Relaxed structures from a DFT study of a vacancy of P in InP (F-43m)

They can include metastable forms and reference structures, such as a clean host or a free molecule. Learned potentials proposed many of the starting structures, and made any amorphous part.

A periodic cell (In128P127, charge +1), relaxed in HSE06:
255
Lattice="-11.8044 11.8044 11.8044 11.8044 -11.8044 11.8044 11.8044 11.8044 -11.8044" pbc="T T T"
P 10.32 10.326 -7.389
P 7.382 13.281 -7.384
In 5.906 5.9 -5.901
In 14.746 8.843 -5.911
In 8.849 8.853 -5.904
In 5.904 11.81 -5.903
In 11.8 11.792 -5.91
P 13.278 4.434 -4.43
P 4.426 7.374 -4.426
P 10.324 7.377 -4.43
P 7.375 10.329 -4.429
P 13.273 10.32 -4.431
P 4.426 13.281 -4.426
P 10.324 13.274 -4.437
P 7.376 16.23 -4.428
P 4.426 19.179 -4.426
In 5.902 2.952 -2.954
In 11.8 2.961 -2.956
In 17.7 2.955 -2.957
In 8.849 5.904 -2.954
In 14.755 5.904 -2.951
In 11.797 8.847 -2.951
In 5.897 8.856 -2.952
In 5.899 14.756 -2.951
In 2.948 11.81 -2.949
In 8.847 11.801 -2.949
In 2.952 17.704 -2.947
P 1.468 1.477 -1.471
P 7.377 1.476 -1.477
P 13.271 1.498 -1.467
P 4.424 4.425 -1.476
P 10.324 4.432 -1.476
P 16.234 4.434 -1.474
P 1.476 7.377 -1.472
P 7.373 7.379 -1.477
P 13.28 7.38 -1.476
P 4.425 10.333 -1.475
P 10.326 10.328 -1.477
P 1.47 13.281 -1.469
P 7.375 13.281 -1.475
P 4.423 16.225 -1.47
In 11.805 0.009 -0.001
In 8.855 2.949 -0.005
In 2.945 2.959 0.002
In 14.76 2.961 0.004
In 20.654 2.95 -0.003
In 0.001 5.907 0.01
In 5.898 5.903 -0.006
In 11.808 5.9 -0.004
In 14.755 8.847 0.006
In 2.951 8.856 -0.003
In 8.846 8.856 -0.003
In 0.006 11.8 0.014
In 5.897 11.81 0.003
In 11.799 11.797 0.005
In 2.949 14.748 0.012
In 8.847 14.753 0.003
In 2.948 20.657 -0.003
P 7.376 -1.476 1.474
P 13.279 -1.469 1.475
P 4.416 1.47 1.472
P 10.326 1.478 1.477
P 16.235 1.463 1.456
P 1.483 4.439 1.493
P 7.375 4.427 1.474
P 13.28 4.432 1.48
P -1.423 7.389 1.529
P 4.428 7.379 1.475
P 10.335 7.387 1.469
P 1.488 10.323 1.493
P 7.378 10.335 1.477
P -1.475 13.282 1.477
P 4.422 13.267 1.496
P 1.467 16.234 1.473
P 4.422 19.181 1.472
P 1.464 22.13 1.467
In 2.943 -0.012 2.947
In 8.858 -0.007 2.946
In 14.76 0.006 2.949
In 20.65 -0.005 2.937
In 5.912 2.926 2.93
In 11.809 2.949 2.949
In 17.707 2.944 2.939
In -0.003 2.956 2.949
In 8.879 5.892 2.925
In 5.877 8.881 2.939
In 5.897 14.765 2.948
In 2.944 17.709 2.948
In -0.033 20.652 2.919
In 11.811 -2.949 2.954
In 17.706 -2.948 2.954
In -2.941 5.907 2.953
In 2.934 5.944 2.963
In 14.758 5.904 2.955
In 0.081 8.849 3.033
In 11.807 8.856 2.958
In -2.938 11.8 2.958
In 2.955 11.782 2.987
In 8.851 11.813 2.953
In 0.002 14.754 2.954
P 7.377 -4.425 4.427
P 13.283 -4.425 4.428
P 4.421 -1.485 4.42
P 10.33 -1.476 4.428
P 16.231 -1.471 4.426
P 1.472 1.473 4.424
P 7.376 1.468 4.428
P 13.281 1.476 4.427
P -1.459 4.439 4.435
P 4.399 4.412 4.417
P 10.33 4.427 4.429
P 16.233 4.42 4.421
P -4.424 7.377 4.428
P 7.405 7.419 4.399
P 13.281 7.379 4.431
P -1.459 10.323 4.44
P 10.327 10.335 4.426
P -4.421 13.281 4.422
P 1.482 13.281 4.434
P 7.386 13.303 4.418
P -1.479 16.234 4.419
P 4.422 16.238 4.426
P 1.455 19.188 4.407
P 4.434 10.302 4.48
P 1.62 7.426 4.572
In 6.109 5.723 5.695
In 5.901 -5.901 5.903
In 11.808 -5.901 5.905
In 8.859 -2.958 5.903
In 14.76 -2.949 5.904
In 5.909 -0.028 5.895
In 11.81 -0.003 5.901
In 2.962 2.908 5.913
In 8.874 2.926 5.892
In -2.95 2.959 5.897
In 14.757 2.952 5.902
In 0.012 5.944 5.886
In 11.81 5.903 5.906
In 17.705 5.9 5.898
In -2.955 8.856 5.903
In 8.865 8.881 5.927
In -5.901 11.81 5.9
In 0.035 11.782 5.907
In 5.92 11.827 5.884
In -2.94 14.748 5.901
In 2.956 14.76 5.908
In -0.004 17.709 5.895
In 3.237 8.768 6.188
P 7.378 -7.371 7.381
P 4.426 -4.424 7.378
P 10.332 -4.428 7.381
P 7.383 -1.485 7.383
P 13.281 -1.475 7.38
P 4.426 1.439 7.378
P 10.332 1.47 7.388
P 1.465 4.412 7.351
P 7.387 4.412 7.405
P 13.28 4.426 7.38
P -1.477 7.379 7.379
P 10.329 7.379 7.376
P -4.427 10.333 7.377
P 1.529 10.302 7.386
P 7.324 10.302 7.37
P -7.378 13.281 7.378
P -1.456 13.267 7.373
P 4.426 13.278 7.378
P 10.308 13.267 7.382
P -4.421 16.225 7.375
In 5.615 8.768 8.567
In 5.891 2.908 8.842
In -2.958 5.903 8.85
In -5.904 8.856 8.849
In -0.013 8.881 8.829
In -2.949 11.81 8.849
In 8.817 11.782 8.849
In 8.856 -5.9 8.86
In 14.751 -5.904 8.852
In 5.911 -2.961 8.862
In 11.807 -2.952 8.856
In 2.943 -0.028 8.861
In 8.857 -0.012 8.861
In -0.023 2.926 8.864
In 11.802 2.959 8.859
In 8.84 5.944 8.87
In 11.807 8.856 8.853
In -8.855 11.81 8.856
In 2.932 11.827 8.872
In 2.742 5.721 9.062
P 7.232 7.426 10.184
P 10.331 -7.375 10.337
P 7.397 -4.421 10.349
P 4.431 -1.485 10.335
P 10.337 -1.479 10.34
P 1.476 1.468 10.328
P 7.38 1.473 10.332
P -1.478 4.427 10.327
P 4.453 4.412 10.339
P 10.311 4.439 10.321
P -4.429 7.379 10.325
P 13.276 7.377 10.328
P -7.381 10.329 10.327
P -1.475 10.335 10.33
P 4.418 10.302 10.275
P 10.311 10.323 10.315
P 7.37 13.281 10.322
P 1.447 7.419 10.357
In 8.771 8.849 11.723
In 5.908 -5.9 11.807
In 8.885 -2.957 11.837
In 5.909 -0.012 11.808
In 2.94 2.926 11.826
In 8.855 2.956 11.806
In -5.906 5.904 11.801
In -0.027 5.892 11.831
In 5.918 5.944 11.792
In 11.793 5.907 11.802
In -2.955 8.856 11.797
In 2.975 8.881 11.817
In -5.901 11.802 11.799
In 5.897 11.782 11.769
In 11.79 11.8 11.798
P 10.275 7.389 13.227
P 10.327 -10.327 13.279
P 7.385 -7.375 13.283
P 4.43 -4.428 13.284
P 1.476 -1.476 13.282
P 7.388 -1.479 13.289
P -1.474 1.478 13.278
P 4.436 1.469 13.284
P -4.428 4.432 13.276
P 1.477 4.427 13.282
P 7.369 4.439 13.263
P -1.483 7.387 13.287
P 4.424 7.379 13.281
P 7.364 10.323 13.263
In 8.851 5.907 14.745
In -5.903 8.847 14.749
In 5.904 -2.952 14.759
In 2.949 -0.003 14.761
In -0.003 2.949 14.761
In 5.907 2.959 14.754
In -2.956 5.9 14.76
In 2.954 5.903 14.762
P 4.428 -1.475 16.233
P 1.475 1.476 16.233
P -1.472 4.432 16.232
P 4.428 4.425 16.232
P 7.376 7.377 16.228
In 2.952 -2.949 17.711
In -0.003 0.006 17.712
In -2.948 2.961 17.712
In 2.95 2.952 17.709
P 1.475 -1.471 19.183
P 1.469 4.42 19.185
In -0.013 2.944 20.659

A periodic cell (In128P127, charge -1), relaxed in r2SCAN:
255
Lattice="-11.8135 11.8135 11.8135 11.8135 -11.8135 11.8135 11.8135 11.8135 -11.8135" pbc="T T T"
P 10.309 10.314 -7.402
P 7.396 13.296 -7.387
In 11.796 5.918 -5.918
In 8.834 8.848 -5.916
In 14.751 8.846 -5.922
In 11.791 11.772 -5.914
P 7.372 4.434 -4.429
P 13.279 4.455 -4.432
P 4.429 7.383 -4.43
P 10.317 7.384 -4.43
P 7.372 10.333 -4.431
P 13.279 10.312 -4.428
P 4.429 13.29 -4.43
P 10.336 13.265 -4.431
In 17.715 2.979 -2.958
In 5.914 14.761 -2.951
In 5.909 2.947 -2.946
In 11.791 2.995 -2.946
In 2.963 5.903 -2.944
In 8.834 5.919 -2.944
In 14.751 5.921 -2.938
In 11.796 8.849 -2.942
In 5.896 8.864 -2.944
In 2.95 11.82 -2.946
In 8.853 11.802 -2.947
P 1.472 1.483 -1.464
P 7.396 1.471 -1.473
P 19.195 1.509 -1.478
P 4.432 4.422 -1.463
P 10.309 4.453 -1.458
P 16.245 4.455 -1.466
P 1.497 7.38 -1.457
P 7.361 7.387 -1.457
P 4.427 10.345 -1.463
P 10.317 10.319 -1.458
P 7.387 13.284 -1.464
P 4.43 16.248 -1.487
P 13.261 1.545 -1.448
P 13.255 7.375 -1.443
In 11.816 0.005 -0.003
In 17.711 0.024 -0.016
In 2.951 2.957 0.028
In 8.848 2.963 0.022
In 14.759 2.995 0.022
In 0.021 5.913 0.036
In 5.888 5.907 0.03
In 14.754 8.849 0.017
In 2.971 8.86 0.03
In 8.837 8.854 0.036
In 0.011 11.804 0.022
In 5.908 11.81 0.028
In 11.81 11.797 0.003
In 2.946 14.779 -0.007
In 2.943 20.662 -0.025
In 11.755 5.922 0.058
P 1.457 22.128 1.449
P 4.428 1.451 1.477
P 10.332 1.474 1.481
P 16.242 1.502 1.477
P 1.497 4.449 1.522
P 7.363 4.428 1.508
P 13.27 4.453 1.504
P 4.429 7.383 1.519
P 1.496 10.339 1.508
P 7.362 10.318 1.522
P 13.271 10.319 1.496
P -1.474 13.293 1.481
P 4.43 13.315 1.477
P 1.458 16.262 1.458
P -1.389 7.405 1.566
P 10.247 7.362 1.566
In 2.946 -0.042 2.932
In 14.764 -0.004 2.926
In 20.661 -0.009 2.931
In 5.913 14.808 2.932
In 2.941 17.731 2.937
In -0.059 20.658 2.896
In 8.863 -0.016 2.95
In 0.002 2.948 2.957
In 5.897 2.93 2.97
In 11.79 2.963 2.965
In 17.726 2.965 2.96
In -2.918 5.913 2.975
In 2.959 5.93 3.043
In 14.757 5.919 2.979
In 5.9 8.837 3.043
In 11.776 8.854 2.975
In -2.932 11.804 2.965
In 2.961 11.837 2.97
In 8.856 11.819 2.957
In -0.004 14.783 2.95
In 8.716 5.92 3.096
In 0.142 8.847 3.096
P 4.431 -1.502 4.42
P 10.355 -1.495 4.412
P 16.245 -1.468 4.416
P 1.447 1.408 4.402
P 7.381 1.445 4.431
P 13.285 1.471 4.417
P 4.41 4.372 4.446
P 16.242 4.434 4.441
P 4.449 10.395 4.447
P 1.477 13.322 4.431
P 7.411 13.359 4.402
P -1.496 16.261 4.412
P 4.427 16.269 4.42
P 1.442 19.205 4.396
P -1.432 4.449 4.451
P 10.305 4.428 4.45
P -4.411 7.38 4.451
P 13.27 7.387 4.451
P -1.446 10.339 4.451
P 10.29 10.318 4.451
P 7.153 7.286 4.66
P 1.706 7.481 4.66
In 5.921 -5.892 5.892
In 11.838 -5.895 5.897
In 8.876 -2.964 5.895
In 14.776 -2.95 5.898
In 5.901 -0.025 5.912
In 11.819 -0.012 5.901
In 17.722 0.006 5.899
In 2.915 2.878 5.869
In 8.843 2.93 5.916
In 14.758 2.947 5.904
In -2.926 2.957 5.905
In -5.898 5.903 5.917
In 0.089 5.93 5.913
In 11.782 5.907 5.925
In 8.769 8.837 5.913
In -2.924 8.86 5.925
In 14.757 8.864 5.917
In -5.9 11.82 5.904
In 0.016 11.837 5.916
In 11.785 11.81 5.905
In 5.943 11.889 5.869
In -2.961 14.778 5.901
In 2.958 14.793 5.912
In 5.514 5.8 6.297
In 3.344 8.966 6.296
P 7.393 -7.358 7.386
P 13.3 -7.38 7.383
P 4.429 -4.43 7.384
P 10.356 -4.43 7.384
P 7.393 -1.502 7.381
P 13.3 -1.48 7.384
P 4.429 1.45 7.384
P 10.336 1.452 7.384
P -4.417 4.422 7.386
P 1.492 4.371 7.364
P 7.366 4.372 7.403
P 13.276 4.422 7.381
P -7.384 7.383 7.384
P -1.435 7.383 7.384
P 10.293 7.384 7.384
P -4.417 10.345 7.381
P 13.276 10.345 7.386
P 1.493 10.394 7.403
P 7.366 10.395 7.364
P -7.384 13.29 7.384
P -1.477 13.315 7.384
P 4.429 13.318 7.384
In 3.344 5.798 8.47
In 5.516 8.968 8.471
In -2.924 5.907 8.842
In 11.782 8.86 8.842
In 11.82 -8.848 8.866
In 8.876 -5.896 8.872
In 5.921 -2.968 8.875
In 11.838 -2.965 8.87
In 2.958 -0.025 8.855
In 8.881 -0.042 8.867
In 0.015 2.93 8.852
In 5.944 2.878 8.898
In 11.785 2.957 8.862
In 8.769 5.93 8.854
In 14.757 5.903 8.85
In 0.09 8.836 8.854
In -5.898 8.864 8.85
In -2.926 11.809 8.862
In 8.843 11.837 8.851
In 2.915 11.889 8.898
P 1.707 7.285 10.107
P 7.153 7.481 10.107
P 4.427 -1.502 10.347
P 1.477 1.444 10.336
P 13.276 1.483 10.341
P -1.446 4.428 10.317
P 4.449 4.371 10.321
P 10.29 4.449 10.316
P -4.411 7.387 10.316
P 13.27 7.38 10.316
P -7.385 10.333 10.326
P -1.431 10.318 10.316
P 10.305 10.339 10.317
P 4.41 10.396 10.321
P 10.355 -7.365 10.355
P 7.417 -4.422 10.371
P 10.364 -1.499 10.356
P 7.411 1.408 10.365
In 0.143 5.92 11.671
In 5.899 5.93 11.724
In 2.959 8.837 11.723
In 8.716 8.847 11.671
In 8.863 -8.844 11.817
In 5.918 -5.896 11.831
In 5.913 -0.042 11.835
In 2.961 2.929 11.798
In 8.856 2.948 11.81
In -2.932 2.963 11.802
In -5.898 5.919 11.789
In 11.776 5.913 11.792
In -2.918 8.854 11.792
In -5.901 11.802 11.807
In 11.79 11.804 11.802
In 8.917 -2.969 11.872
P 7.362 4.449 13.245
P -1.388 7.362 13.201
P 4.429 7.383 13.248
P 10.247 7.405 13.201
P 1.497 10.318 13.245
P 10.332 -10.334 13.286
P 7.401 -7.365 13.309
P 4.429 -4.43 13.31
P 7.402 -1.499 13.318
P -1.474 1.474 13.287
P 4.43 1.451 13.29
P 1.496 4.428 13.259
P -4.412 4.453 13.263
P -7.384 7.384 13.271
P -4.412 10.319 13.272
P 7.362 10.339 13.259
In 0.011 2.963 14.745
In 5.908 2.957 14.739
In -2.896 5.922 14.709
In 2.971 5.907 14.737
In 8.837 5.913 14.731
In 0.021 8.854 14.731
In 5.888 8.86 14.737
In 5.916 -2.965 14.792
In 2.946 -0.012 14.774
In -5.896 8.849 14.75
P 1.463 1.471 16.24
P 7.387 1.483 16.231
P 4.427 4.422 16.23
P -1.45 4.453 16.225
P -4.397 7.375 16.21
P 1.497 7.387 16.224
P 7.361 7.38 16.224
P 4.43 -1.481 16.255
In 2.95 2.947 17.713
In -2.933 2.995 17.713
In 5.896 5.903 17.711
P -1.478 1.502 19.196
In 2.945 0.006 20.676

A periodic cell (In128P127, charge -1), relaxed in HSE06:
255
Lattice="-11.8044 11.8044 11.8044 11.8044 -11.8044 11.8044 11.8044 11.8044 -11.8044" pbc="T T T"
In 11.801 8.858 -8.85
P 7.399 7.438 -7.363
P 13.234 7.359 -7.357
P 10.357 10.397 -7.406
In 17.697 5.905 -5.892
In 14.728 8.849 -5.904
In 8.89 8.929 -5.939
In 5.906 11.83 -5.898
In 6.289 6.02 -5.515
P 13.237 4.426 -4.427
P 4.441 7.438 -4.405
P 10.314 7.438 -4.449
P 16.217 7.385 -4.425
P 7.377 10.357 -4.427
In 8.466 6.02 -3.338
In 11.714 2.975 -2.957
In 3.04 5.878 -2.957
In 14.725 5.902 -2.969
In 11.789 8.878 -2.96
In 8.848 11.83 -2.956
In 5.865 8.929 -2.914
In 5.887 14.77 -2.937
P 4.654 4.329 -1.703
P 10.101 4.524 -1.704
P 16.211 4.424 -1.497
P 1.52 7.359 -1.497
P 7.356 7.438 -1.49
P 13.248 7.38 -1.496
P 10.327 10.361 -1.477
P 7.379 13.305 -1.465
P 1.456 19.164 -1.457
P 4.398 10.397 -1.447
P 4.393 16.223 -1.443
In 3.092 2.964 -0.141
In 8.847 2.975 -0.09
In 5.908 5.878 -0.09
In 11.663 5.889 -0.141
In 17.7 0.012 -0.007
In 14.719 2.957 -0.022
In 0.036 5.895 -0.022
In 17.697 5.89 -0.025
In 14.733 8.844 -0.012
In 2.954 8.858 -0.003
In 8.844 8.878 -0.016
In -0.012 11.813 0.022
In 5.895 11.845 0.021
In -0.022 17.7 0.036
In 5.89 17.695 0.017
In 2.947 20.641 0.003
In 2.894 14.77 0.057
P 4.447 1.473 1.444
P 10.307 1.494 1.43
P 1.563 4.405 1.388
P 7.377 4.426 1.433
P 13.192 4.448 1.388
P 4.447 7.359 1.43
P 10.308 7.38 1.444
P 16.211 7.355 1.448
P 13.283 -1.473 1.479
P 19.183 -1.45 1.475
P 16.212 1.493 1.457
P -1.458 7.36 1.457
P 1.471 10.326 1.479
P 7.376 10.354 1.476
P -1.496 13.277 1.507
P 4.407 13.302 1.503
P -1.497 19.163 1.521
P 4.408 19.164 1.494
P 1.388 16.209 1.563
In 2.963 0.009 2.929
In 8.855 0.003 2.924
In 14.752 0.016 2.948
In 20.664 0.041 2.93
In 0.056 2.966 2.894
In 5.92 2.951 2.92
In 11.782 2.957 2.915
In 17.695 2.962 2.934
In 2.973 5.895 2.915
In 8.835 5.902 2.92
In 14.698 5.887 2.894
In 0.003 8.837 2.948
In 5.9 8.849 2.924
In 11.792 8.844 2.929
In 11.826 -2.96 2.963
In 17.715 -2.927 2.966
In -2.96 11.78 2.967
In 2.929 11.813 2.963
In 8.859 11.816 2.958
In 5.892 14.767 2.976
In -2.958 17.682 3.041
In 2.915 17.7 2.973
In -0.142 14.768 3.092
P 7.378 -4.431 4.437
P 13.311 -4.424 4.447
P 4.414 -1.481 4.423
P 10.332 -1.47 4.414
P 16.232 -1.443 4.428
P 1.502 1.498 4.407
P 7.375 1.468 4.413
P 13.261 1.493 4.408
P 19.18 1.5 4.416
P -1.443 4.418 4.393
P 4.447 4.429 4.407
P 10.308 4.424 4.407
P 16.198 4.434 4.393
P 1.494 7.36 4.408
P 7.379 7.385 4.413
P 13.252 7.355 4.407
P -1.477 10.296 4.428
P 4.422 10.323 4.414
P 10.341 10.334 4.423
P 1.444 13.277 4.447
P 7.377 13.284 4.437
P 4.406 16.234 4.447
P -1.704 16.133 4.654
In 11.835 -5.903 5.92
In 8.861 -2.946 5.9
In 14.771 -2.927 5.911
In 0.021 0.041 5.895
In 5.9 -0.006 5.894
In 11.797 0.012 5.896
In 8.843 2.948 5.893
In -2.937 2.965 5.888
In 2.976 2.962 5.892
In 14.738 2.962 5.89
In 0.017 5.891 5.89
In 5.912 5.905 5.893
In 11.779 5.89 5.892
In 17.692 5.888 5.888
In -2.956 8.827 5.907
In 2.958 8.841 5.896
In 14.734 8.812 5.895
In 8.855 8.859 5.894
In -0.016 11.779 5.911
In 5.894 11.799 5.9
In 2.92 14.756 5.92
In -0.09 17.682 5.908
In -3.338 14.637 6.289
P 7.377 -7.378 7.378
P 13.322 -7.378 7.378
P 10.342 -4.419 7.376
P 1.476 -1.45 7.376
P 7.377 -1.476 7.378
P 13.279 -1.45 7.379
P -1.465 1.5 7.379
P 4.437 1.479 7.377
P 10.318 1.479 7.378
P 16.22 1.5 7.376
P -4.427 4.426 7.378
P 1.495 4.426 7.378
P 7.377 4.426 7.378
P 13.26 4.426 7.378
P -1.465 7.352 7.376
P 4.437 7.373 7.378
P 10.318 7.373 7.377
P 16.22 7.352 7.379
P -4.427 10.3 7.378
P 1.476 10.303 7.379
P 7.377 10.329 7.378
P 13.279 10.303 7.376
P -1.49 13.219 7.399
P 4.412 13.272 7.376
In -5.515 14.637 8.466
In 8.862 -5.899 8.843
In -5.898 8.827 8.849
In -8.838 11.779 8.844
In 5.893 14.752 8.843
In 11.831 -2.955 8.855
In 5.894 -2.946 8.856
In 2.958 0.012 8.859
In 8.855 -0.006 8.861
In 14.734 0.041 8.86
In 5.912 2.948 8.862
In 0.017 2.962 8.865
In 11.779 2.962 8.863
In -2.937 5.888 8.868
In 2.976 5.89 8.863
In 8.843 5.905 8.862
In 14.738 5.891 8.865
In 0.021 8.812 8.86
In 11.797 8.841 8.859
In 5.899 8.859 8.861
In -2.914 11.728 8.89
In 2.923 11.808 8.855
In 8.861 11.799 8.856
P 10.348 -7.375 10.308
P 7.377 -4.431 10.318
P 4.422 -1.47 10.341
P 10.341 -1.481 10.333
P 1.494 1.493 10.347
P 7.379 1.468 10.343
P 13.252 1.498 10.348
P 4.447 4.424 10.349
P 10.308 4.429 10.349
P -4.429 7.352 10.34
P 1.502 7.355 10.348
P 7.375 7.385 10.343
P -7.377 10.296 10.328
P 4.414 10.334 10.333
P 10.332 10.323 10.341
P -4.405 13.219 10.314
P -10.298 13.277 10.308
P 1.43 13.298 10.308
P 7.378 13.284 10.318
P -1.443 4.434 10.362
P -1.447 10.261 10.357
In 8.863 -8.842 11.779
In 8.859 -2.963 11.797
In 0.003 0.016 11.808
In 5.9 0.003 11.832
In -2.94 2.962 11.821
In 2.973 2.957 11.841
In 8.835 2.951 11.835
In 5.92 5.902 11.835
In -2.944 8.812 11.826
In 2.963 8.844 11.827
In 8.855 8.849 11.832
In -11.782 11.813 11.792
In -5.893 11.78 11.789
In -0.004 11.799 11.801
In 0.056 5.887 11.861
P 10.348 -10.307 13.253
P 7.377 -7.378 13.26
P 1.471 -1.473 13.276
P 7.376 -1.501 13.279
P -1.458 1.493 13.299
P 4.447 1.494 13.325
P -4.427 4.426 13.3
P 7.377 4.426 13.322
P -1.457 7.355 13.307
P 4.447 7.38 13.311
P -10.325 10.326 13.276
P -4.426 10.303 13.28
P 1.563 4.448 13.367
In 8.865 -5.913 14.738
In 5.895 -2.992 14.734
In 2.954 -0.005 14.759
In 0.036 2.957 14.777
In 5.908 2.975 14.845
In -2.942 5.89 14.78
In -5.908 8.841 14.762
In 3.092 5.889 14.897
P 7.379 -4.452 16.22
P 4.398 -1.544 16.202
P 7.356 1.415 16.245
P 1.52 1.494 16.252
P -1.456 4.424 16.252
P 4.654 4.524 16.459
In 5.865 -0.076 17.67
In 0.027 0.003 17.705
In -2.942 2.948 17.716
In 3.04 2.975 17.713
P 4.441 1.415 19.16
P -1.462 1.468 19.184
In 0.03 2.951 20.64
